Relaxed structures from a DFT study of an O vacancy near the interface of SiO2 on Si(001)

They can include metastable forms and reference structures, such as a clean host or a free molecule. Learned potentials proposed many of the starting structures, and made any amorphous part.

A reaction's end (FH7O85Si166), relaxed in r2SCAN:
259
Lattice="12.1738 0 0 0 12.1738 0 -0.3008 0.1299 29.8115" pbc="T T T"
O 0.933 8.383 0.021
Si 9.341 11.326 0.075
O 3.793 1.431 0.21
O 5.95 6.153 0.182
Si 2.433 8.988 0.425
Si 2.247 0.955 0.549
O 10.404 10.179 0.479
Si 11.694 7.738 0.649
Si 7.1 10.625 0.616
Si 5.271 1.974 0.693
Si 11.887 3.957 0.743
Si 4.455 5.606 0.654
Si 7.426 6.722 0.75
Si 9.535 3.361 0.891
O 9.833 0.402 0.961
Si 2.313 11.019 1.696
Si 3.486 7.381 1.845
Si 6.097 0.128 1.918
Si 1.097 2.471 1.949
Si 10.88 9.501 1.921
Si 12.079 5.918 1.989
Si 7.166 8.682 1.98
Si 4.798 3.778 2.07
Si 8.398 5.032 2.05
Si 9.633 1.454 2.202
Si 0.501 10.449 3.172
Si 4.167 11.591 3.152
Si 2.904 3.166 3.318
Si 1.741 6.669 3.274
Si 5.293 8.051 3.265
Si 9.029 9.143 3.345
Si 7.793 0.721 3.429
Si 11.56 1.808 3.438
Si 6.626 4.319 3.409
Si 10.237 5.587 3.402
Si 3.535 1.245 4.566
Si 5.978 6.208 4.647
Si 1.107 8.576 4.552
Si 4.73 9.839 4.649
Si 10.866 3.699 4.696
Si 2.35 4.938 4.728
Si 8.43 11.001 4.681
Si 12.109 12.14 4.724
Si 7.192 2.51 4.785
Si 9.64 7.378 4.765
Si 1.77 0.623 6.019
Si 5.326 1.848 6.022
Si 4.191 5.541 6.042
Si 11.512 7.987 6.028
Si 2.913 9.174 5.984
Si 6.587 10.385 6.019
Si 9.056 3.084 6.078
Si 0.512 4.314 6.052
Si 7.792 6.751 6.061
Si 10.255 11.576 6.056
Si 5.979 0.033 7.384
Si 9.664 1.242 7.404
Si 1.137 2.462 7.374
Si 4.77 3.684 7.384
Si 8.423 4.912 7.412
Si 12.092 6.142 7.393
Si 3.558 7.362 7.381
Si 7.199 8.57 7.413
Si 10.872 9.768 7.424
Si 2.344 10.978 7.388
Si 7.821 0.634 8.738
Si 11.493 1.853 8.749
Si 2.956 3.072 8.744
Si 10.267 5.514 8.749
Si 1.749 6.72 8.748
Si 4.167 11.57 8.749
Si 6.598 4.267 8.759
Si 5.385 7.933 8.767
Si 9.042 9.139 8.774
Si 0.526 10.391 8.766
Si -0.075 0.045 10.124
Si 3.561 1.235 10.098
Si 7.232 2.45 10.117
Si 10.897 3.684 10.11
Si 2.371 4.89 10.112
Si 5.987 6.085 10.133
Si 9.636 7.293 10.133
Si 1.123 8.538 10.095
Si 4.783 9.756 10.114
Si 8.439 10.988 10.101
Si 2.953 9.113 11.444
Si 1.751 0.634 11.49
Si 5.396 1.82 11.45
Si 9.066 3.079 11.469
Si 0.573 4.252 11.474
Si 4.171 5.475 11.518
Si 7.82 6.655 11.509
Si 11.481 7.898 11.455
Si 6.617 10.37 11.453
Si 10.266 11.604 11.461
Si 9.69 1.272 12.827
Si 4.808 3.613 12.846
Si -0.027 6.072 12.81
Si 7.193 8.523 12.785
Si 10.84 9.734 12.764
Si 2.341 10.928 12.777
Si 6.01 12.187 12.823
Si 1.194 2.454 12.896
Si 8.451 4.836 12.92
Si 3.536 7.321 12.858
Si 8.999 9.166 14.113
Si 0.511 10.262 14.092
Si 4.169 11.494 14.13
Si 7.842 0.703 14.16
Si 11.511 1.863 14.22
Si 10.369 5.467 14.187
Si 5.386 7.936 14.166
Si 3.064 2.967 14.288
Si 6.58 4.188 14.275
Si 1.745 6.652 14.254
Si 9.724 7.363 15.417
Si 8.395 11.026 15.446
Si -0.077 12.096 15.405
Si 5.982 6.12 15.495
Si 3.64 1.048 15.614
Si 2.515 4.843 15.604
Si 1.06 8.484 15.582
Si 4.795 9.724 15.565
Si 7.159 2.349 15.733
Si 10.943 3.672 15.651
Si 7.958 6.544 16.641
Si 10.314 11.387 16.731
Si 1.832 12.195 16.746
Si 2.857 9.265 16.845
Si 6.47 10.868 16.791
Si 8.893 3.506 16.87
Si 0.709 4.279 16.949
Si 11.242 8.397 16.894
Si 5.578 0.991 17.008
Si 4.317 5.506 17.023
O 8.316 5.022 17.125
O 10.754 9.902 17.27
O 2.36 10.749 17.315
O 0.442 5.73 17.642
H 4.818 4.268 17.694
H 10.076 0.101 17.9
O 7.876 7.573 17.904
O 1.329 0.718 18.117
O 1.093 3.301 18.203
O 3.084 8.334 18.197
O 6.909 10.097 18.191
O 9.192 3.01 18.4
O 11.278 7.746 18.393
Si 4.164 7.206 18.688
Si 7.043 8.604 18.815
Si 11.704 6.269 18.863
O 5.555 7.998 18.949
Si 1.663 2.014 18.991
O 10.415 5.319 19.005
Si 4.673 1.291 19.218
O 3.268 2.144 19.203
Si 9.716 3.987 19.591
O 4.362 11.978 19.832
O 5.678 2.068 20.23
O 0.386 6.316 20.211
O 3.812 6.602 20.181
O 7.817 8.702 20.225
O 0.881 1.762 20.379
O 10.843 3.155 20.357
O 8.487 4.466 20.498
H 2.133 11.044 20.617
O 6.22 5.694 20.927
O 8.703 11.052 21.014
O 8.062 1.404 21.116
Si 11.637 1.982 21.101
H 2.407 8.043 21.126
Si 3.474 11.384 21.081
O 10.643 0.693 21.163
Si 4.809 6.296 21.453
Si 8.106 9.634 21.512
Si 9.133 0.3 21.623
Si 6.606 1.954 21.554
Si 7.398 4.819 21.616
Si 0.538 6.975 21.674
O 1.639 8.155 21.694
O 4.18 10.06 21.693
O 11.303 7.596 22.14
O 3.396 0.345 22.239
O 6.781 3.432 22.188
O 5.095 7.68 22.227
O 6.712 9.818 22.299
O 4.128 5.202 22.424
O 9.176 9.004 22.521
O -0.173 2.474 22.6
F 10.459 4.497 22.581
O 0.929 5.749 22.65
Si 5.234 9.246 22.596
O 5.912 1 22.679
O 8.017 5.648 22.847
O 9.018 0.26 23.244
Si 4.39 1.1 23.261
O 4.002 2.661 23.264
Si 10.365 8.235 23.272
Si 11.127 3.43 23.558
Si 3.923 4.204 23.683
Si 1.093 5.282 24.174
O 9.701 7.11 24.232
O 11.263 9.2 24.227
O 4.972 9.432 24.192
O 9.971 2.538 24.253
O 2.452 4.448 24.29
Si 8.796 5.772 24.261
O 11.297 0.317 24.453
Si 9.813 0.934 24.469
O -0.105 4.246 24.572
O 4.258 0.417 24.735
H 9.644 4.697 24.715
O 4.984 4.508 24.878
O 1.677 12.067 24.952
O 1.051 6.572 25.131
O 4.853 7.063 25.177
O 7.675 5.759 25.419
Si 5.42 8.545 25.477
Si 0.203 12.219 25.604
O 7.036 8.591 25.663
Si 3.057 0.123 25.782
Si 11.154 9.438 25.834
O 9.079 0.648 25.865
Si 4.784 5.675 25.992
O 9.565 9.521 26.105
O -0.257 10.807 26.29
Si 1.027 7.362 26.542
O 2.212 8.473 26.544
O 0.283 1.37 26.574
O 11.806 8.186 26.643
Si 8.053 9.392 26.64
O 2.884 1.425 26.749
O 3.365 5.427 26.692
O 3.197 11.008 26.745
O 7.458 10.898 26.75
Si 7.42 5.296 26.936
O 4.761 9.021 26.881
Si 8.288 12.232 27.134
O 7.395 3.7 27.18
O 5.881 5.737 27.181
Si 3.255 9.48 27.266
Si 1.528 1.955 27.478
O 7.274 1.163 27.71
O 1.685 3.576 27.666
O 1.19 6.242 27.728
Si 2.332 5.07 27.866
O 8.53 6.014 27.872
O 8.146 8.649 28.078
O 9.309 11.817 28.322
Si 7.254 2.629 28.383
O 1.245 1.212 28.892
Si 8.663 7.314 28.865
O 2.984 9.397 28.86
H -0.198 4.318 29.143
O 5.867 2.671 29.236
H 5.998 10.513 29.198
O 8.533 2.909 29.326
O 3.146 5.214 29.263
O 10.222 7.504 29.338

A reaction's end (FH7O85Si166), relaxed in r2SCAN:
259
Lattice="12.1738 0 0 0 12.1738 0 -0.3008 0.1299 29.8115" pbc="T T T"
O 0.982 8.337 0.007
O 5.985 6.076 0.1
Si 9.365 11.254 0.12
O 3.829 1.393 0.214
Si 2.476 8.961 0.413
Si 2.278 0.93 0.538
O 10.425 10.093 0.486
Si 4.496 5.56 0.636
Si 11.742 7.691 0.639
Si 7.123 10.57 0.637
Si 5.306 1.929 0.704
Si 11.921 3.914 0.738
Si 7.474 6.621 0.672
Si 9.578 3.283 0.909
O 9.89 0.305 1.025
Si 2.335 10.991 1.687
Si 3.531 7.345 1.827
Si 6.125 0.085 1.931
Si 7.214 8.591 1.936
Si 10.919 9.441 1.931
Si 1.129 2.437 1.95
Si 8.425 4.969 2.036
Si 12.112 5.876 1.984
Si 4.831 3.744 2.072
Si 9.677 1.394 2.232
Si 5.337 8.012 3.245
Si 0.526 10.426 3.17
Si 4.185 11.567 3.152
Si 2.93 3.146 3.318
Si 1.776 6.646 3.262
Si 9.05 9.096 3.336
Si 7.815 0.692 3.442
Si 6.653 4.29 3.412
Si 10.258 5.56 3.389
Si 11.598 1.785 3.456
Si 1.133 8.554 4.545
Si 3.556 1.226 4.567
Si 6.001 6.182 4.647
Si 4.761 9.807 4.632
Si 10.886 3.682 4.696
Si 2.372 4.921 4.726
Si 8.451 10.963 4.676
Si -0.036 12.114 4.731
Si 7.213 2.487 4.793
Si 9.66 7.346 4.764
Si 1.791 0.614 6.024
Si 5.341 1.838 6.026
Si 4.209 5.531 6.043
Si 11.53 7.975 6.022
Si 2.938 9.159 5.975
Si 6.603 10.37 6.016
Si 9.073 3.076 6.083
Si 0.528 4.31 6.051
Si 7.808 6.738 6.064
Si 10.27 11.56 6.052
Si 9.676 1.232 7.403
Si 1.149 2.458 7.373
Si 4.783 3.679 7.386
Si 8.435 4.906 7.42
Si -0.068 6.139 7.395
Si 3.572 7.356 7.381
Si 7.21 8.56 7.415
Si 10.886 9.759 7.423
Si 2.366 10.969 7.384
Si 5.993 12.196 7.383
Si 7.829 0.638 8.739
Si 11.501 1.859 8.748
Si 2.963 3.08 8.744
Si 6.605 4.273 8.764
Si 10.276 5.527 8.755
Si 1.758 6.729 8.751
Si 5.391 7.939 8.771
Si 9.047 9.146 8.776
Si 0.539 10.398 8.759
Si 4.18 11.572 8.751
Si -0.07 0.053 10.122
Si 3.567 1.244 10.093
Si 7.235 2.458 10.119
Si 10.902 3.695 10.11
Si 2.376 4.901 10.114
Si 5.987 6.094 10.136
Si 9.641 7.31 10.143
Si 1.13 8.554 10.095
Si 4.786 9.764 10.124
Si 8.437 10.995 10.107
Si 1.755 0.656 11.483
Si 5.392 1.843 11.452
Si 9.067 3.102 11.468
Si 0.573 4.278 11.476
Si 4.17 5.495 11.527
Si 7.814 6.683 11.51
Si 11.486 7.936 11.461
Si 2.95 9.136 11.454
Si 6.609 10.393 11.469
Si 10.263 11.621 11.46
Si 9.68 1.291 12.82
Si -0.021 6.112 12.806
Si 7.188 8.548 12.8
Si 10.838 9.77 12.785
Si 2.332 10.959 12.781
Si 5.987 12.218 12.835
Si 1.195 2.479 12.889
Si 4.803 3.635 12.855
Si 8.445 4.867 12.913
Si 3.535 7.346 12.868
Si 8.991 9.195 14.131
Si 0.505 10.329 14.116
Si 7.824 0.74 14.155
Si 11.507 1.886 14.198
Si 10.361 5.525 14.164
Si 5.375 7.979 14.184
Si 4.133 11.548 14.151
Si 3.049 3.006 14.299
Si 6.578 4.225 14.276
Si 1.74 6.696 14.266
Si 9.728 7.397 15.444
Si 8.365 11.066 15.442
Si 5.986 6.159 15.502
Si -0.1 12.158 15.45
Si 10.936 3.713 15.579
Si 2.504 4.885 15.617
Si 1.06 8.545 15.583
Si 4.771 9.781 15.575
Si 3.571 1.092 15.65
Si 7.137 2.381 15.734
Si 7.96 6.572 16.663
Si 10.269 11.437 16.737
Si 8.912 3.531 16.808
Si 6.445 10.923 16.795
Si 1.76 0.103 16.869
Si 0.664 4.311 16.918
Si 11.254 8.461 16.902
Si 2.835 9.35 16.859
Si 5.524 1.046 17.008
Si 4.316 5.563 17.026
O 8.31 5.033 17.117
O 10.725 9.954 17.265
O 2.313 10.815 17.368
O 0.358 5.767 17.581
H 4.808 4.34 17.731
H 10.02 0.139 17.912
O 7.876 7.598 17.933
O 0.989 3.338 18.191
O 3.094 8.411 18.198
O 6.919 10.147 18.18
O 1.248 0.756 18.277
O 9.348 3.047 18.314
O 11.357 7.847 18.414
Si 4.182 7.287 18.668
Si 11.689 6.332 18.836
Si 7.065 8.667 18.829
O 10.323 5.492 18.977
O 5.572 8.066 18.976
Si 1.54 2.115 19.093
Si 4.562 1.362 19.196
O 3.157 2.222 19.265
Si 9.638 4.124 19.493
O 4.275 12.041 19.801
O 3.794 6.676 20.147
O 5.611 2.147 20.151
O 8.257 4.488 20.215
O 0.412 6.27 20.162
O 7.863 8.813 20.222
O 0.737 2.071 20.506
O 10.678 3.466 20.502
H 2.112 10.966 20.588
O 7.957 1.332 21.016
O 6.168 5.76 20.962
H 2.481 7.83 21.039
Si 3.422 11.406 21.056
O 10.581 0.919 21.185
Si 11.472 2.281 21.23
O 8.855 11.061 21.249
Si 4.754 6.368 21.442
Si 6.534 1.948 21.466
Si 7.352 4.805 21.494
Si 0.559 6.93 21.629
Si 8.152 9.642 21.584
Si 9.117 0.415 21.682
O 1.8 7.955 21.709
O 4.216 10.157 21.712
O 11.38 7.738 21.969
O 6.757 3.425 22.102
O 3.255 0.387 22.188
O 5.047 7.739 22.226
O 4.015 5.253 22.347
O 6.733 9.835 22.322
O 5.791 0.973 22.528
O 9.124 8.844 22.584
Si 5.238 9.3 22.607
O 11.601 2.832 22.747
O 8.2 5.538 22.652
O 0.708 5.685 22.657
Si 4.308 1.11 23.182
O 3.934 2.682 23.183
Si 10.436 8.156 23.202
O 8.985 0.607 23.283
Si 3.858 4.226 23.581
Si 10.851 3.674 23.936
Si 9.243 5.405 23.894
O 9.993 6.841 24.045
Si 1.054 5.319 24.188
O 11.272 9.129 24.202
O 4.988 9.455 24.209
O 2.434 4.494 24.271
O 11.281 0.325 24.439
O 4.212 0.411 24.644
Si 9.816 0.994 24.605
O 5.043 4.503 24.69
O 10.018 2.583 24.805
H 6.141 3.136 24.825
O -0.112 4.365 24.791
F 6.582 2.309 24.874
O 1.181 6.688 25.02
O 1.667 11.995 24.955
O 4.804 7.059 25.123
O 8.394 5.123 25.253
Si 5.431 8.518 25.457
O 7.053 8.491 25.62
Si 0.188 12.186 25.587
Si 3.064 12.272 25.74
Si 11.162 9.376 25.808
O 9.09 0.433 25.91
Si 4.948 5.639 25.869
O 9.571 9.395 26.076
O 11.879 10.771 26.255
Si 1.121 7.389 26.473
O 2.26 8.535 26.514
O 0.302 1.327 26.571
O 11.866 8.147 26.619
Si 8.063 9.275 26.625
O 2.902 1.404 26.698
Si 7.779 5.101 26.739
O 6.294 5.75 26.735
O 3.297 11.014 26.724
O 3.674 5.259 26.759
O 7.451 10.764 26.808
O 4.813 8.977 26.885
O 7.491 3.601 27.239
Si 8.274 12.106 27.185
Si 3.321 9.493 27.262
Si 1.558 1.932 27.446
O 1.755 3.554 27.61
O 1.38 6.214 27.582
O 8.756 5.932 27.732
O 7.276 1.053 27.76
Si 2.473 5.014 27.809
O 8.165 8.51 28.046
Si 7.301 2.527 28.417
O 9.314 11.727 28.367
Si 8.748 7.183 28.793
O 1.29 1.214 28.877
O 3.028 9.401 28.853
H -0.156 4.279 29.138
H 6.035 10.487 29.205
O 5.906 2.625 29.254
O 3.165 5.168 29.268
O 10.277 7.447 29.326
O 8.579 2.772 29.371

A reaction's end (FH7O85Si166), relaxed in r2SCAN:
259
Lattice="12.1738 0 0 0 12.1738 0 -0.3008 0.1299 29.8115" pbc="T T T"
O 0.95 8.367 0.02
Si 9.345 11.289 0.102
O 3.802 1.409 0.2
O 5.951 6.122 0.169
Si 2.446 8.977 0.442
Si 2.259 0.919 0.54
O 10.415 10.152 0.508
Si 4.457 5.562 0.641
Si 7.104 10.596 0.631
Si 5.283 1.948 0.677
Si 11.892 3.943 0.734
Si 11.71 7.724 0.656
Si 7.421 6.693 0.753
Si 9.54 3.341 0.885
O 9.834 0.378 0.97
Si 2.32 11.002 1.717
Si 3.492 7.348 1.836
Si 6.102 0.11 1.919
Si 1.105 2.45 1.929
Si 10.896 9.476 1.946
Si 12.085 5.899 1.989
Si 7.169 8.653 1.988
Si 4.812 3.749 2.067
Si 8.401 5.008 2.051
Si 9.638 1.439 2.204
Si 0.508 10.439 3.19
Si 4.174 11.579 3.162
Si 2.908 3.147 3.308
Si 1.747 6.655 3.274
Si 5.292 8.029 3.266
Si 7.796 0.71 3.431
Si 11.57 1.798 3.432
Si 6.631 4.301 3.412
Si 10.24 5.575 3.4
Si 9.031 9.123 3.355
Si 3.537 1.236 4.57
Si 5.981 6.193 4.649
Si 1.115 8.563 4.559
Si 10.872 3.689 4.692
Si 2.356 4.923 4.723
Si 4.735 9.823 4.651
Si 8.434 10.99 4.683
Si 12.113 12.137 4.731
Si 7.196 2.497 4.79
Si 9.645 7.362 4.772
Si 1.773 0.621 6.026
Si 5.326 1.845 6.026
Si 4.193 5.535 6.043
Si 11.516 7.979 6.032
Si 2.917 9.169 5.991
Si 6.589 10.379 6.021
Si 9.061 3.079 6.077
Si 0.516 4.308 6.05
Si 7.794 6.744 6.064
Si 10.256 11.572 6.058
Si 9.665 1.24 7.406
Si 1.14 2.462 7.379
Si 4.772 3.684 7.388
Si 8.426 4.907 7.413
Si -0.076 6.137 7.395
Si 3.563 7.359 7.385
Si 7.203 8.567 7.415
Si 10.876 9.765 7.426
Si 2.347 10.977 7.394
Si 5.979 12.204 7.386
Si 7.821 0.639 8.739
Si 2.956 3.079 8.749
Si 10.268 5.517 8.749
Si 11.493 1.857 8.752
Si 6.6 4.272 8.76
Si 1.752 6.722 8.753
Si 5.39 7.939 8.771
Si 9.043 9.143 8.777
Si 0.526 10.393 8.77
Si 4.169 11.576 8.755
Si -0.077 0.051 10.126
Si 3.563 1.246 10.103
Si 7.234 2.458 10.117
Si 10.896 3.691 10.112
Si 2.374 4.896 10.121
Si 5.991 6.092 10.136
Si 9.636 7.297 10.135
Si 1.123 8.541 10.098
Si 4.788 9.765 10.12
Si 8.438 10.996 10.103
Si 2.955 9.124 11.442
Si 1.747 0.651 11.489
Si 5.401 1.837 11.453
Si 9.063 3.096 11.472
Si 0.568 4.269 11.479
Si 4.178 5.487 11.524
Si 7.82 6.668 11.514
Si 11.478 7.906 11.457
Si 6.619 10.387 11.465
Si 10.259 11.618 11.463
Si 9.684 1.292 12.828
Si -0.035 6.086 12.822
Si 7.194 8.537 12.793
Si 10.831 9.745 12.76
Si 2.34 10.944 12.766
Si 6.014 12.213 12.833
Si 1.188 2.474 12.897
Si 4.825 3.63 12.854
Si 8.453 4.853 12.931
Si 3.542 7.336 12.859
Si 8.998 9.179 14.124
Si 0.502 10.289 14.073
Si 4.161 11.52 14.12
Si 7.845 0.737 14.179
Si 11.498 1.892 14.222
Si 10.359 5.491 14.21
Si 1.745 6.679 14.249
Si 5.387 7.954 14.175
Si 3.067 2.994 14.274
Si 6.594 4.208 14.299
Si 8.391 11.046 15.443
Si -0.094 12.119 15.387
Si 5.993 6.144 15.512
Si 9.72 7.386 15.452
Si 3.624 1.079 15.597
Si 2.526 4.87 15.587
Si 1.052 8.522 15.561
Si 4.787 9.755 15.556
Si 10.933 3.694 15.672
Si 7.18 2.382 15.78
Si 1.803 0.074 16.732
Si 7.953 6.578 16.689
Si 10.307 11.415 16.727
Si 2.834 9.328 16.817
Si 6.46 10.899 16.777
Si 0.716 4.317 16.923
Si 11.256 8.436 16.902
Si 5.561 1.01 16.983
Si 8.912 3.547 16.959
Si 4.308 5.553 17.022
O 8.325 5.064 17.196
O 10.754 9.937 17.278
O 2.338 10.807 17.303
O 0.459 5.792 17.574
H 4.791 4.328 17.728
H 10.071 0.141 17.888
O 7.846 7.613 17.947
O 1.272 0.782 18.09
O 1.089 3.373 18.207
O 3.041 8.399 18.168
O 6.9 10.151 18.187
O 11.337 7.799 18.407
O 9.242 3.093 18.504
Si 4.124 7.281 18.656
Si 11.791 6.321 18.846
Si 7.011 8.668 18.835
O 5.509 8.082 18.946
Si 1.633 2.063 18.978
O 10.514 5.367 19.042
Si 4.635 1.273 19.176
O 3.242 2.144 19.18
Si 9.768 4.091 19.681
O 4.321 11.959 19.786
O 0.548 6.351 20.148
O 3.719 6.689 20.139
O 5.66 2.037 20.169
O 7.777 8.799 20.247
O 0.847 1.845 20.364
O 10.823 3.288 20.576
O 8.561 4.682 20.568
O 6.11 5.707 20.629
H 2.117 11.032 20.64
O 8.046 1.386 21.047
H 2.402 8.152 21.139
Si 3.469 11.383 21.067
O 10.646 0.758 21.151
Si 11.65 2.043 21.179
Si 4.78 6.335 21.335
O 8.792 11.042 21.256
Si 6.603 1.974 21.48
Si 7.26 4.93 21.465
Si 0.584 6.984 21.631
Si 8.102 9.622 21.601
Si 9.155 0.38 21.676
O 4.186 10.07 21.692
O 1.661 8.18 21.751
O 6.739 3.497 22.011
O 11.289 7.566 21.966
O 3.419 0.368 22.2
O 5.117 7.684 22.151
O 4.223 5.192 22.324
O 6.704 9.833 22.376
O 5.937 1.046 22.644
O 0.906 5.766 22.64
O 9.088 8.804 22.575
Si 5.222 9.234 22.599
O -0.081 2.396 22.694
O 7.54 5.93 22.725
H 10.652 4.359 22.837
Si 4.414 1.113 23.227
O 4.023 2.673 23.235
Si 10.335 7.998 23.183
O 9.047 0.585 23.279
Si 4.03 4.229 23.608
Si 11.309 3.405 23.711
F 8.748 4.129 23.893
O 9.764 6.66 23.936
Si 8.485 5.681 24.008
O 2.594 4.567 24.22
Si 1.202 5.338 24.161
O 11.211 8.884 24.223
O 4.918 9.366 24.194
O 11.298 12.26 24.429
Si 9.937 0.945 24.57
O 4.278 0.402 24.687
O 10.376 2.488 24.666
O 0.109 4.261 24.679
O 5.11 4.505 24.799
O 1.716 11.935 24.914
O 1.197 6.645 25.091
O 4.806 7.015 25.199
O 7.842 5.773 25.458
Si 5.389 8.494 25.482
O 7.011 8.543 25.639
Si 0.236 12.035 25.565
Si 3.086 12.243 25.737
Si 11.143 9.25 25.808
O 9.137 0.558 25.903
Si 4.827 5.6 25.973
O 9.557 9.383 26.081
O -0.208 10.6 26.217
O 0.301 1.176 26.558
Si 1.074 7.314 26.554
O 2.199 8.476 26.63
Si 8.043 9.318 26.626
O 2.884 1.374 26.69
O 3.45 5.218 26.694
O 11.795 8.029 26.664
O 7.484 10.835 26.747
O 3.261 10.985 26.736
Si 7.489 5.25 26.938
O 4.768 8.97 26.902
O 5.95 5.71 27.134
Si 8.312 12.168 27.149
O 7.427 3.65 27.154
Si 3.279 9.472 27.301
Si 1.521 1.844 27.447
O 7.3 1.112 27.71
O 1.672 3.468 27.664
O 1.261 6.141 27.677
Si 2.369 4.944 27.847
O 8.564 5.941 27.927
O 8.124 8.574 28.063
O 9.316 11.748 28.346
Si 7.275 2.585 28.368
O 1.269 1.114 28.875
Si 8.671 7.272 28.882
O 3.02 9.428 28.899
H -0.197 4.316 29.135
O 5.88 2.634 29.215
H 6.014 10.488 29.203
O 8.541 2.882 29.322
O 3.159 5.132 29.258
O 10.225 7.499 29.354
